Relaxed surfaces of ZnLa2O4 (Cmce)

Miller indices refer to the conventional cell with roughly a = 5.5 Å, b = 12.7 Å, c = 5.6 Å. A slab's termination, or an adsorbate's site, needn't be the most stable one. Unless it was free, the lattice is the bulk crystal's, which may come from another functional.

A (100) slab (16 La, 32 O and 8 Zn atoms), relaxed in r2SCAN with the first 28 atoms held:
56
Lattice="5.6719 0 0 0 12.595 0 0 0 25.266" pbc="T T F"
Zn 2.836 0 10.57
La 5.589 1.735 10.57
O 3.218 2.295 10.57
O 0.382 4.003 10.57
La 2.753 4.563 10.57
Zn 0 6.298 10.57
La 2.919 8.032 10.57
O 5.29 8.592 10.57
O 2.454 10.3 10.57
La 0.083 10.86 10.57
O 1.418 0.208 11.945
O 4.254 6.09 11.945
O 1.418 6.505 11.945
O 4.254 12.387 11.945
Zn 0 0 13.321
La 2.919 1.735 13.321
O 5.29 2.295 13.321
O 2.454 4.003 13.321
La 0.083 4.563 13.321
Zn 2.836 6.298 13.321
La 5.589 8.032 13.321
O 3.218 8.592 13.321
O 0.382 10.3 13.321
La 2.753 10.86 13.321
O 1.418 0.208 14.696
O 4.254 6.09 14.696
O 1.418 6.505 14.696
O 4.254 12.387 14.696
Zn 0 0 7.575
Zn 2.836 6.298 7.575
La 2.963 1.81 8.055
La 0.127 4.487 8.055
La 5.545 8.108 8.055
La 2.709 10.785 8.055
O 5.212 2.354 8.177
O 2.376 3.944 8.177
O 3.295 8.651 8.177
O 0.459 10.241 8.177
O 1.451 0.201 9.045
O 4.287 6.096 9.045
O 1.385 6.499 9.045
O 4.221 12.394 9.045
O 3.219 2.277 15.691
O 0.383 4.021 15.691
O 5.289 8.574 15.691
O 2.453 10.318 15.691
La 5.557 1.74 16.072
La 2.721 4.557 16.072
La 2.95 8.038 16.072
La 0.114 10.855 16.072
Zn 2.836 0 16.158
Zn 0 6.298 16.158
O 1.261 0.079 17.224
O 4.097 6.219 17.224
O 1.574 6.376 17.224
O 4.41 12.516 17.224
